Relaxed point defects in SiSe2 (I41/a)

Each is one defect in a periodic cell, named by the atoms that it adds and removes. Nearby atoms may have rearranged, and its site needn't be the most stable one. Unless it was free, the lattice is the bulk crystal's, which may come from another functional.

One Se vacancy (Se31Si16, charge +2), loosely relaxed in r2SCAN+rVV10:
47
Lattice="-2.9445 -2.9445 9.5973 -11.778 0 0 -5.889 -11.778 0" pbc="T T T"
Se -7.335 -10.105 0.905
Se -12.939 -4.431 1.074
Se -4.492 -7.397 1.186
Se -7.129 -4.439 1.244
Se -4.691 -1.505 1.198
Se -10.39 -1.411 1.159
Si -0.653 -0.459 1.234
Se -13.095 -10.251 1.32
Se -10.422 -7.41 1.267
Si -6.157 -8.57 2.016
Si -11.725 -2.949 2.315
Si -11.809 -11.779 2.429
Si -11.715 -5.878 2.355
Si -5.787 -5.837 2.406
Si -11.748 -8.817 2.498
Si -5.89 -2.95 2.48
Se -1.481 -1.392 3.103
Se -7.2 -7.35 3.507
Se -10.484 -10.359 3.634
Se -13.015 -7.267 3.613
Se -10.507 -4.352 3.603
Se -4.558 -4.436 3.66
Se -7.18 -1.485 3.652
Se -13.266 -10.081 5.97
Se -7.326 -10.128 6.026
Se -10.203 -7.533 6.016
Se -13.263 -4.146 6.018
Se -16.108 -13.488 6.125
Se -16.181 -7.563 6.078
Se -10.319 -13.469 6.163
Se -7.334 -4.306 6.273
Si -11.757 -8.809 7.124
Si -8.796 -8.858 7.231
Si -5.846 -8.891 7.249
Si -14.683 -8.834 7.252
Si -11.736 -2.964 7.264
Si -2.86 -2.88 7.284
Si -8.844 -3.002 7.406
Si -5.941 -2.896 7.365
Se -10.336 -10.134 8.336
Se -16.141 -10.167 8.419
Se -13.168 -7.548 8.387
Se -19.065 -13.397 8.457
Se -7.315 -7.661 8.513
Se -10.368 -4.273 8.527
Se -13.264 -13.426 8.571
Se -4.364 -4.21 8.626

One Se vacancy (Se31Si16, charge -2), relaxed in r2SCAN+rVV10:
47
Lattice="-2.9445 -2.9445 9.5973 -11.778 0 0 -5.889 -11.778 0" pbc="T T T"
Se -10.546 -1.66 0.977
Se -7.092 -4.389 1.095
Se -13.137 -10.266 1.242
Se -10.575 -7.398 1.16
Se -13.151 -4.424 1.224
Se -4.606 -1.487 1.211
Se -6.996 -10.269 1.378
Se -4.598 -7.432 1.444
Si -11.815 -11.784 2.335
Si -11.821 -5.872 2.349
Si -11.795 -2.9 2.344
Si -11.813 -8.827 2.425
Si -5.943 -5.945 2.412
Si -5.908 -2.965 2.393
Si -17.207 -11.629 2.545
Si -5.837 -8.972 2.975
Se -10.503 -10.342 3.524
Se -10.513 -4.459 3.523
Se -7.226 -1.45 3.518
Se -13.048 -7.337 3.623
Se -7.394 -7.126 3.618
Se -4.693 -4.41 3.637
Se -12.929 -1.433 3.585
Se -7.376 -10.093 5.84
Se -13.252 -10.161 5.948
Se -16.124 -7.583 5.893
Se -16.204 -13.459 5.952
Se -10.275 -13.431 6.031
Se -10.281 -7.586 5.961
Se -7.406 -4.169 6.017
Se -13.322 -4.248 6.086
Si -5.877 -8.842 7.027
Si -14.714 -8.872 7.144
Si -11.752 -8.89 7.131
Si -8.805 -8.865 7.15
Si -11.809 -2.924 7.167
Si -8.859 -2.895 7.229
Si -5.91 -2.902 7.191
Si -2.966 -2.931 7.294
Se -16.242 -10.14 8.271
Se -13.22 -7.626 8.348
Se -7.295 -7.594 8.298
Se -19.12 -13.41 8.408
Se -13.255 -13.389 8.398
Se -10.282 -10.139 8.358
Se -10.345 -4.178 8.404
Se -4.494 -4.166 8.454

One Se vacancy (Se31Si16, charge +1, atomic moments summing to 0.5 μB), loosely relaxed in r2SCAN+rVV10:
47
Lattice="-2.9445 -2.9445 9.5973 -11.778 0 0 -5.889 -11.778 0" pbc="T T T"
Se -7.241 -10.008 1.072
Se -12.906 -4.451 1.056
Se -4.768 -1.51 1.136
Se -7.139 -4.482 1.199
Se -10.493 -1.366 1.184
Si -6.637 -12.146 1.311
Se -13.142 -10.217 1.336
Se -10.395 -7.415 1.27
Se -4.525 -7.442 1.36
Si -11.764 -2.938 2.326
Si -11.854 -11.788 2.389
Si -11.686 -5.883 2.357
Si -5.849 -5.916 2.438
Si -5.948 -2.979 2.432
Si -11.732 -8.822 2.49
Si -5.867 -8.854 2.586
Se -1.545 -1.441 3.143
Se -10.471 -10.402 3.573
Se -12.966 -7.272 3.636
Se -4.629 -4.403 3.642
Se -10.522 -4.336 3.613
Se -7.229 -1.484 3.602
Se -7.172 -7.315 3.671
Se -13.17 -10.154 5.941
Se -16.085 -7.665 5.927
Se -10.144 -7.593 5.927
Se -7.27 -10.202 5.952
Se -13.363 -4.073 6.02
Se -16.168 -13.453 6.06
Se -10.378 -13.42 6.168
Se -7.359 -4.223 6.257
Si -11.668 -8.854 7.085
Si -5.78 -8.933 7.14
Si -14.612 -8.888 7.176
Si -8.72 -8.893 7.157
Si -11.803 -2.897 7.232
Si -2.925 -2.802 7.328
Si -8.895 -2.939 7.372
Si -5.993 -2.824 7.401
Se -10.238 -10.118 8.34
Se -13.114 -7.577 8.302
Se -16.089 -10.167 8.377
Se -7.226 -7.667 8.372
Se -19.091 -13.339 8.47
Se -10.428 -4.225 8.467
Se -13.35 -13.367 8.58
Se -4.422 -4.129 8.665

One Si vacancy (Se32Si15, charge -4), loosely relaxed in r2SCAN+rVV10:
47
Lattice="-2.9445 -2.9445 9.5973 -11.778 0 0 -5.889 -11.778 0" pbc="T T T"
Se -7.337 -9.991 1.066
Se -10.379 -1.742 1.064
Se -10.526 -7.395 1.22
Se -4.589 -7.443 1.21
Se -13.052 -4.371 1.169
Se -7.109 -4.393 1.163
Se -4.566 -1.465 1.218
Se -13.086 -10.283 1.253
Si -5.836 -5.96 2.336
Si -11.811 -5.809 2.35
Si -11.773 -11.778 2.369
Si -5.931 -9.046 2.433
Si -11.8 -8.807 2.445
Si -5.843 -2.971 2.391
Si -11.775 -2.721 2.426
Se -13.107 -7.317 3.545
Se -4.545 -4.444 3.517
Se -10.514 -10.331 3.596
Se -7.122 -7.26 3.612
Se -10.562 -4.477 3.626
Se -7.137 -1.478 3.568
Se -16.424 -10.192 3.793
Se -13.122 -1.636 3.762
Se -7.322 -9.997 5.764
Se -16.252 -13.539 5.887
Se -13.308 -10.028 5.889
Se -10.212 -13.602 6.031
Se -10.305 -7.537 5.951
Se -16.105 -7.316 6.142
Se -7.372 -4.205 6.061
Se -13.316 -4.428 6.278
Si -5.869 -8.758 7.007
Si -11.755 -8.871 7.128
Si -8.813 -8.846 7.106
Si -14.7 -8.769 7.197
Si -11.81 -2.98 7.185
Si -8.86 -2.891 7.21
Si -5.872 -2.951 7.268
Si -2.942 -3.035 7.412
Se -16.242 -10.107 8.214
Se -10.274 -10.16 8.298
Se -7.335 -7.574 8.309
Se -19.104 -13.441 8.421
Se -13.244 -13.366 8.364
Se -13.163 -7.662 8.47
Se -10.304 -4.158 8.459
Se -4.492 -4.154 8.641

One Si vacancy (Se32Si15, charge -3, atomic moments summing to 0.6 μB), relaxed in r2SCAN+rVV10:
47
Lattice="-2.9445 -2.9445 9.5973 -11.778 0 0 -5.889 -11.778 0" pbc="T T T"
Se -7.627 -9.92 0.88
Se -9.981 -1.867 0.905
Se -10.522 -7.338 1.234
Se -13.071 -10.283 1.314
Se -4.693 -7.521 1.274
Se -7.165 -4.406 1.268
Se -12.982 -4.225 1.285
Se -4.561 -1.511 1.342
Si -6.206 -9.089 2.285
Si -11.435 -2.682 2.296
Si -5.922 -6.005 2.407
Si -11.762 -5.753 2.403
Si -11.76 -11.777 2.455
Si -11.778 -8.778 2.465
Si -5.881 -2.994 2.498
Se -16.791 -10.548 3.492
Se -12.632 -1.22 3.488
Se -10.507 -10.29 3.646
Se -7.238 -7.362 3.624
Se -13.077 -7.262 3.573
Se -4.611 -4.523 3.613
Se -10.455 -4.421 3.651
Se -7.115 -1.462 3.69
Se -13.311 -10.137 5.944
Se -7.503 -10.099 5.93
Se -16.226 -7.62 5.881
Se -16.092 -13.449 6.008
Se -10.356 -7.504 5.974
Se -13.212 -4.175 6.045
Se -10.219 -13.497 6.08
Se -7.315 -4.234 6.074
Si -14.788 -8.869 7.142
Si -5.963 -8.853 7.057
Si -11.846 -8.814 7.129
Si -8.909 -8.8 7.19
Si -11.721 -2.9 7.205
Si -5.807 -2.989 7.275
Si -2.865 -2.953 7.336
Si -8.776 -2.933 7.265
Se -16.308 -10.115 8.317
Se -13.338 -7.57 8.332
Se -7.357 -7.553 8.323
Se -19.051 -13.406 8.444
Se -10.395 -10.049 8.393
Se -10.28 -4.187 8.44
Se -13.164 -13.481 8.474
Se -4.342 -4.261 8.481

One interstitial Se atom (Se33Si16, charge -2), loosely relaxed in r2SCAN+rVV10:
49
Lattice="-2.9445 -2.9445 9.5973 -11.778 0 0 -5.889 -11.778 0" pbc="T T T"
Se -7.106 -10.304 1.004
Se -4.497 -7.403 1.128
Se -13.032 -4.404 1.093
Se -10.478 -7.267 1.193
Se -12.982 -10.245 1.291
Se -10.498 -1.568 1.318
Se -4.875 -1.606 1.25
Si -6.138 -5.773 1.947
Si -5.846 -8.801 2.236
Si -17.74 -11.779 2.304
Si -11.643 -8.785 2.423
Si -11.858 -5.88 2.372
Se -8 -3.995 2.431
Si -11.668 -11.706 2.47
Si -11.906 -2.962 2.46
Si -6.142 -2.868 2.743
Se -7.254 -7.338 3.243
Se -4.701 -4.538 3.316
Se -10.21 -10.239 3.44
Se -16.497 -10.338 3.541
Se -1.44 -1.409 3.503
Se -13.003 -7.389 3.618
Se -10.873 -4.453 3.842
Se -12.811 -12.908 4.028
Se -13.153 -10.108 5.693
Se -15.91 -7.58 5.702
Se -16.24 -13.498 6.041
Se -7.439 -4.264 6.04
Se -4.338 -1.977 6.002
Se -10.029 -7.637 6.063
Se -13.303 -4.409 6.176
Se -7.273 -10.102 6.256
Si -11.55 -9.072 6.97
Si -14.506 -8.833 6.993
Si -5.633 -8.746 7.008
Si -5.911 -3.074 7.224
Si -11.809 -3.034 7.23
Si -8.859 -2.966 7.258
Si -2.965 -3.139 7.384
Si -8.672 -8.778 7.615
Se -10.274 -10.684 7.812
Se -15.97 -10.078 8.198
Se -6.821 -7.293 8.168
Se -12.967 -7.773 8.272
Se -13.215 -13.459 8.371
Se -19.14 -13.552 8.465
Se -4.528 -4.368 8.521
Se -10.326 -4.244 8.457
Se -9.706 -7.859 9.539

One interstitial Se atom (Se33Si16, charge -1, atomic moments summing to 0.6 μB), loosely relaxed in r2SCAN+rVV10:
49
Lattice="-2.9445 -2.9445 9.5973 -11.778 0 0 -5.889 -11.778 0" pbc="T T T"
Se -6.767 -4.885 0.149
Se -7.133 -10.285 1.048
Se -4.365 -7.532 1.089
Se -13.028 -4.406 1.148
Se -10.479 -7.3 1.233
Se -4.887 -1.56 1.247
Se -13.029 -10.233 1.335
Se -10.535 -1.525 1.301
Si -5.815 -5.934 1.909
Se -8.105 -3.814 2.114
Si -17.762 -11.774 2.333
Si -5.822 -8.836 2.256
Si -11.818 -5.872 2.409
Si -11.725 -11.706 2.502
Si -11.677 -8.789 2.47
Si -11.894 -2.935 2.48
Si -6.184 -2.84 2.661
Se -7.155 -7.272 3.218
Se -4.736 -4.487 3.342
Se -10.272 -10.262 3.504
Se -1.439 -1.405 3.544
Se -16.466 -10.349 3.55
Se -12.986 -7.353 3.674
Se -10.783 -4.415 3.825
Se -12.862 -12.956 4.041
Se -13.139 -10.11 5.767
Se -15.926 -7.552 5.809
Se -16.236 -13.496 6.031
Se -7.253 -10.058 6.018
Se -7.448 -4.292 5.997
Se -4.357 -1.938 5.987
Se -10.064 -7.571 6.1
Se -13.308 -4.391 6.118
Si -11.57 -9.017 7.018
Si -5.647 -8.814 7.002
Si -14.527 -8.855 7.058
Si -5.919 -3.082 7.185
Si -11.815 -3.035 7.199
Si -8.869 -2.989 7.231
Si -2.973 -3.131 7.338
Si -8.651 -8.838 7.439
Se -10.206 -10.603 7.856
Se -16.004 -10.149 8.197
Se -12.993 -7.767 8.335
Se -6.912 -7.472 8.275
Se -19.15 -13.554 8.432
Se -13.226 -13.496 8.358
Se -10.342 -4.248 8.439
Se -4.531 -4.363 8.484

One interstitial Si atom (Se32Si17, charge +4), relaxed in r2SCAN+rVV10:
49
Lattice="-2.9445 -2.9445 9.5973 -11.778 0 0 -5.889 -11.778 0" pbc="T T T"
Se -13.17 -10.328 0.961
Se -4.783 -7.522 0.993
Se -12.868 -4.191 0.988
Se -10.481 -7.419 1.126
Se -7.191 -4.341 1.107
Se -4.534 -1.331 1.078
Si -14.733 -5.832 1.231
Se -7.187 -10.247 1.342
Se -10.482 -1.44 1.359
Si -11.979 -8.835 2.163
Si -6.025 -5.919 2.211
Si -11.616 -5.795 2.197
Si -5.776 -2.861 2.172
Si -11.873 -11.741 2.263
Si -17.688 -11.745 2.508
Si -5.921 -8.902 2.642
Si -11.738 -2.81 2.646
Se -13.375 -7.073 3.092
Se -4.306 -4.597 3.095
Se -7.129 -1.565 3.448
Se -10.836 -10.171 3.592
Se -7.136 -7.245 3.65
Se -10.472 -4.463 3.6
Se -1.347 -1.408 3.726
Se -16.386 -10.323 3.786
Se -4.42 -1.893 5.792
Se -16.137 -13.531 5.918
Se -13.267 -4.308 5.943
Se -7.384 -9.989 6.135
Se -7.384 -4.411 6.066
Se -13.372 -10.008 6.245
Se -16.172 -7.455 6.212
Se -10.268 -7.509 6.247
Si -11.787 -2.982 7.099
Si -5.883 -3.043 7.129
Si -2.95 -3.008 7.136
Si -8.823 -3.019 7.186
Si -5.9 -8.741 7.294
Si -8.891 -8.872 7.431
Si -11.796 -8.796 7.375
Si -14.691 -8.645 7.481
Se -19.144 -13.442 8.244
Se -13.207 -13.451 8.257
Se -10.364 -4.22 8.391
Se -10.381 -10.209 8.499
Se -4.408 -4.177 8.452
Se -13.157 -7.407 8.6
Se -16.31 -9.962 8.729
Se -7.302 -7.57 8.729

One interstitial Si atom (Se32Si17, charge +2), relaxed in r2SCAN+rVV10:
49
Lattice="-2.9445 -2.9445 9.5973 -11.778 0 0 -5.889 -11.778 0" pbc="T T T"
Se -13.081 -10.347 1.02
Se -5.007 -7.605 1.017
Se -10.46 -7.408 1.083
Se -7.257 -4.346 1.119
Se -12.763 -4.166 1.079
Se -4.502 -1.436 1.087
Si -14.762 -5.893 1.253
Se -7.313 -10.399 1.423
Se -10.359 -1.371 1.443
Si -11.866 -8.841 2.203
Si -6.108 -5.955 2.224
Si -11.612 -5.823 2.227
Si -5.797 -2.93 2.201
Si -11.762 -11.774 2.263
Si -17.675 -11.771 2.572
Si -6.1 -8.911 2.614
Si -11.593 -2.855 2.628
Se -13.224 -7.187 3.221
Se -4.457 -4.619 3.193
Se -7.023 -1.536 3.512
Se -10.667 -10.23 3.553
Se -10.404 -4.531 3.638
Se -7.281 -7.249 3.663
Se -16.466 -10.239 3.786
Se -13 -1.514 3.788
Se -4.288 -1.818 5.893
Se -16.063 -13.542 5.966
Se -13.427 -9.958 5.957
Se -7.451 -10.041 6.009
Se -10.324 -7.493 6.027
Se -13.188 -4.345 6.039
Se -16.275 -7.397 6.139
Se -7.257 -4.334 6.054
Si -11.866 -8.777 7.131
Si -11.688 -3.02 7.149
Si -8.949 -8.851 7.249
Si -5.966 -8.779 7.183
Si -8.721 -3.009 7.211
Si -5.773 -2.993 7.168
Si -2.849 -3.007 7.207
Si -14.776 -8.688 7.282
Se -19.021 -13.475 8.327
Se -13.125 -13.426 8.295
Se -10.476 -10.178 8.28
Se -16.291 -10.06 8.425
Se -13.225 -7.471 8.419
Se -10.233 -4.272 8.386
Se -7.423 -7.61 8.534
Se -4.334 -4.18 8.484

One interstitial Si atom (Se32Si17, charge +3, atomic moments summing to 0.6 μB), relaxed in r2SCAN+rVV10:
49
Lattice="-2.9445 -2.9445 9.5973 -11.778 0 0 -5.889 -11.778 0" pbc="T T T"
Se -13.148 -10.324 0.986
Se -4.872 -7.556 1.032
Se -12.809 -4.17 1.025
Se -10.467 -7.416 1.105
Se -7.226 -4.338 1.12
Se -4.54 -1.365 1.077
Si -14.74 -5.844 1.287
Se -7.26 -10.301 1.389
Se -10.437 -1.388 1.399
Si -11.934 -8.83 2.178
Si -6.062 -5.926 2.227
Si -11.608 -5.803 2.204
Si -5.795 -2.883 2.19
Si -11.838 -11.743 2.259
Si -17.697 -11.745 2.548
Si -6.01 -8.893 2.639
Si -11.675 -2.826 2.631
Se -13.294 -7.117 3.164
Se -4.395 -4.583 3.167
Se -7.09 -1.536 3.481
Se -10.765 -10.192 3.57
Se -10.442 -4.486 3.615
Se -7.209 -7.236 3.664
Se -1.304 -1.458 3.749
Se -16.44 -10.278 3.805
Se -4.383 -1.836 5.84
Se -16.125 -13.531 5.931
Se -13.253 -4.325 5.982
Se -7.407 -10.013 6.116
Se -7.343 -4.365 6.052
Se -13.389 -9.992 6.153
Se -10.286 -7.506 6.168
Se -16.208 -7.432 6.202
Si -11.766 -2.994 7.112
Si -5.852 -3.009 7.141
Si -8.798 -3.008 7.189
Si -2.927 -3.001 7.158
Si -11.817 -8.786 7.291
Si -5.927 -8.748 7.276
Si -8.903 -8.851 7.381
Si -14.724 -8.664 7.422
Se -19.111 -13.456 8.278
Se -13.193 -13.432 8.267
Se -10.411 -10.186 8.434
Se -10.327 -4.235 8.379
Se -13.178 -7.422 8.531
Se -4.395 -4.168 8.462
Se -16.296 -9.987 8.632
Se -7.354 -7.571 8.657

One interstitial Si atom (Se32Si17, charge +1, atomic moments summing to 0.5 μB), loosely relaxed in r2SCAN+rVV10:
49
Lattice="-2.9445 -2.9445 9.5973 -11.778 0 0 -5.889 -11.778 0" pbc="T T T"
Se -5.027 -7.6 0.991
Se -13.039 -10.255 1.06
Se -10.436 -7.377 1.101
Se -7.259 -4.303 1.239
Se -12.834 -4.238 1.16
Se -4.599 -1.464 1.292
Se -7.322 -10.405 1.392
Se -10.396 -1.382 1.36
Si -14.729 -6.077 1.586
Si -11.779 -8.819 2.271
Si -6.062 -5.927 2.25
Si -11.584 -5.822 2.286
Si -11.825 -11.734 2.358
Si -17.666 -11.768 2.526
Si -5.923 -2.888 2.535
Si -6.11 -8.901 2.578
Si -11.601 -2.863 2.588
Se -4.287 -4.787 3.206
Se -13.079 -7.217 3.416
Se -10.597 -10.233 3.59
Se -10.367 -4.481 3.641
Se -7.257 -1.305 3.607
Se -16.45 -10.237 3.721
Se -7.271 -7.257 3.653
Se -12.965 -1.495 3.777
Se -13.387 -9.949 5.834
Se -4.295 -1.827 5.832
Se -7.486 -10.056 5.942
Se -16.053 -13.515 5.958
Se -10.328 -7.449 5.993
Se -13.158 -4.323 6.003
Se -7.273 -4.317 6.005
Se -16.316 -7.424 6.06
Si -11.878 -8.755 7.06
Si -5.975 -8.831 7.143
Si -11.673 -2.996 7.136
Si -5.775 -2.998 7.12
Si -8.943 -8.828 7.193
Si -14.807 -8.742 7.15
Si -8.716 -2.993 7.195
Si -2.847 -3.003 7.153
Se -16.252 -10.163 8.224
Se -10.492 -10.144 8.22
Se -19.035 -13.461 8.29
Se -13.102 -13.45 8.297
Se -13.291 -7.503 8.335
Se -10.224 -4.234 8.391
Se -4.329 -4.198 8.414
Se -7.429 -7.665 8.495

Se in place of one Si atom (Se33Si15, charge +2), loosely relaxed in r2SCAN+rVV10:
48
Lattice="-2.9445 -2.9445 9.5973 -11.778 0 0 -5.889 -11.778 0" pbc="T T T"
Se -10.529 -7.424 1.132
Se -13.064 -10.309 1.164
Se -7.057 -10.165 1.238
Se -7.139 -4.301 1.165
Se -4.554 -1.502 1.209
Se -4.596 -7.289 1.27
Se -13.084 -4.459 1.292
Se -10.554 -1.61 1.371
Si -11.754 -11.779 2.331
Si -11.778 -8.878 2.383
Si -11.772 -5.99 2.378
Si -5.918 -5.78 2.382
Si -5.872 -2.894 2.441
Si -5.894 -8.644 2.532
Se -17.702 -11.778 2.553
Si -11.783 -3.139 2.583
Se -10.464 -10.337 3.536
Se -13.056 -7.418 3.594
Se -7.286 -7.198 3.568
Se -10.412 -4.605 3.615
Se -4.636 -4.394 3.649
Se -7.169 -1.402 3.572
Se -16.464 -9.94 4.046
Se -13.05 -1.885 4.089
Se -16.241 -7.924 5.636
Se -13.217 -3.862 5.667
Se -16.008 -13.365 6.036
Se -10.318 -13.269 6.018
Se -13.227 -10.272 6.003
Se -7.564 -10.218 6.039
Se -10.319 -7.56 5.955
Se -7.335 -4.214 5.97
Si -14.731 -9.012 7.117
Si -6.016 -8.981 7.12
Si -11.83 -8.815 7.109
Si -5.841 -2.939 7.125
Si -8.913 -8.806 7.241
Si -8.747 -2.97 7.25
Si -11.644 -2.818 7.151
Si -2.943 -2.751 7.152
Se -13.395 -7.484 8.138
Se -4.285 -4.244 8.207
Se -7.308 -7.54 8.295
Se -10.337 -4.256 8.313
Se -19.048 -13.454 8.416
Se -16.274 -10.137 8.363
Se -13.138 -13.529 8.469
Se -10.427 -9.988 8.48

Se in place of one Si atom (Se33Si15, charge +1, atomic moments summing to 0.7 μB), relaxed in r2SCAN+rVV10:
48
Lattice="-2.9445 -2.9445 9.5973 -11.778 0 0 -5.889 -11.778 0" pbc="T T T"
Se -13.048 -10.325 1.171
Se -7.395 -9.983 1.172
Se -10.529 -7.417 1.152
Se -7.142 -4.292 1.213
Se -4.539 -1.506 1.229
Se -4.673 -7.317 1.274
Se -12.997 -4.403 1.317
Se -10.198 -1.758 1.434
Se -17.731 -11.804 2.18
Si -11.732 -11.779 2.353
Si -11.785 -8.871 2.391
Si -11.763 -5.974 2.411
Si -5.93 -5.796 2.42
Si -6.059 -8.682 2.458
Si -5.843 -2.902 2.471
Si -11.624 -3.103 2.584
Se -10.478 -10.32 3.568
Se -13.09 -7.414 3.572
Se -7.299 -7.182 3.631
Se -7.108 -1.402 3.63
Se -16.642 -10.189 3.747
Se -10.411 -4.651 3.715
Se -4.607 -4.415 3.656
Se -12.888 -1.655 3.866
Se -16.261 -7.953 5.64
Se -13.203 -3.847 5.723
Se -13.26 -10.281 6.024
Se -7.586 -10.231 6.045
Se -10.352 -7.578 5.961
Se -7.298 -4.192 6.012
Se -16.002 -13.369 6.054
Se -10.286 -13.278 6.062
Si -14.788 -9.001 7.104
Si -6.008 -8.974 7.084
Si -11.867 -8.824 7.128
Si -8.927 -8.814 7.241
Si -5.807 -2.925 7.186
Si -11.663 -2.828 7.157
Si -2.888 -2.764 7.18
Si -8.741 -2.959 7.271
Se -13.426 -7.5 8.151
Se -7.322 -7.536 8.262
Se -10.323 -4.252 8.32
Se -4.255 -4.223 8.274
Se -16.309 -10.124 8.389
Se -13.137 -13.524 8.504
Se -19.026 -13.444 8.469
Se -10.444 -9.968 8.502

Si in place of one Se atom (Se31Si17, charge -2), loosely relaxed in r2SCAN+rVV10:
48
Lattice="-2.9445 -2.9445 9.5973 -11.778 0 0 -5.889 -11.778 0" pbc="T T T"
Se -7.098 -4.361 1.085
Se -13.104 -10.246 1.21
Se -10.535 -7.374 1.243
Se -4.583 -7.386 1.218
Se -13.097 -4.385 1.173
Se -4.618 -1.45 1.153
Se -7.068 -10.247 1.297
Se -10.531 -1.497 1.27
Si -11.796 -11.753 2.333
Si -5.872 -5.886 2.305
Si -11.853 -5.881 2.365
Si -11.846 -2.93 2.427
Si -5.884 -2.929 2.363
Si -11.826 -8.809 2.457
Si -17.601 -11.709 2.574
Si -5.768 -8.85 2.625
Se -4.617 -4.396 3.549
Se -7.178 -1.44 3.536
Se -10.531 -10.325 3.579
Se -13.14 -7.326 3.579
Se -7.158 -7.23 3.584
Se -10.593 -4.457 3.619
Se -1.373 -1.489 3.58
Si -16.348 -10.328 4.026
Se -6.667 -10.319 5.377
Se -16.205 -13.425 5.987
Se -10.298 -13.388 6.035
Se -13.289 -10.051 5.996
Se -10.266 -7.773 6.015
Se -7.393 -4.186 6.041
Se -16.112 -7.407 6.051
Se -13.34 -4.214 6.085
Si -5.826 -8.908 6.958
Si -8.863 -9.44 7.072
Si -14.696 -8.754 7.212
Si -11.814 -2.907 7.169
Si -8.863 -2.9 7.223
Si -5.918 -2.875 7.196
Si -11.772 -8.861 7.266
Si -2.976 -2.881 7.282
Se -7.404 -7.842 8.134
Se -16.165 -10.063 8.349
Se -19.118 -13.373 8.392
Se -13.274 -13.357 8.369
Se -13.225 -7.494 8.408
Se -10.361 -4.191 8.376
Se -4.485 -4.123 8.46
Se -10.565 -10.128 8.672

Si in place of one Se atom (Se31Si17, charge -1, atomic moments summing to 0.4 μB), loosely relaxed in r2SCAN+rVV10:
48
Lattice="-2.9445 -2.9445 9.5973 -11.778 0 0 -5.889 -11.778 0" pbc="T T T"
Se -13.029 -4.427 1.113
Se -7.122 -4.389 1.084
Se -10.486 -7.43 1.212
Se -10.553 -1.459 1.215
Se -4.646 -1.457 1.155
Se -13.136 -10.252 1.256
Se -7.164 -10.237 1.28
Se -4.576 -7.431 1.252
Si -11.829 -11.78 2.348
Si -11.766 -5.887 2.326
Si -5.875 -5.906 2.304
Si -11.793 -8.834 2.447
Si -11.828 -2.923 2.369
Si -5.903 -2.948 2.352
Si -17.657 -11.702 2.524
Si -5.819 -8.897 2.605
Se -10.527 -4.426 3.545
Se -4.612 -4.412 3.516
Se -7.223 -1.477 3.521
Se -1.411 -1.521 3.506
Se -10.514 -10.364 3.568
Se -13.04 -7.308 3.596
Se -7.187 -7.24 3.563
Si -16.382 -10.368 3.957
Se -7.219 -10.076 5.897
Se -16.253 -13.478 5.97
Se -10.348 -13.461 6.024
Se -13.216 -10.076 5.957
Se -10.206 -7.555 5.997
Se -7.446 -4.244 6.04
Se -16.059 -7.431 6.093
Se -13.37 -4.28 6.074
Si -5.78 -8.805 7.134
Si -11.681 -8.866 7.155
Si -14.634 -8.817 7.221
Si -8.731 -8.849 7.182
Si -11.854 -2.961 7.162
Si -8.916 -2.952 7.219
Si -5.962 -2.944 7.197
Si -3.018 -2.949 7.265
Se -10.223 -10.155 8.348
Se -16.139 -10.137 8.322
Se -19.169 -13.416 8.359
Se -13.32 -13.419 8.367
Se -13.112 -7.613 8.43
Se -7.249 -7.587 8.381
Se -10.406 -4.214 8.411
Se -4.523 -4.188 8.455
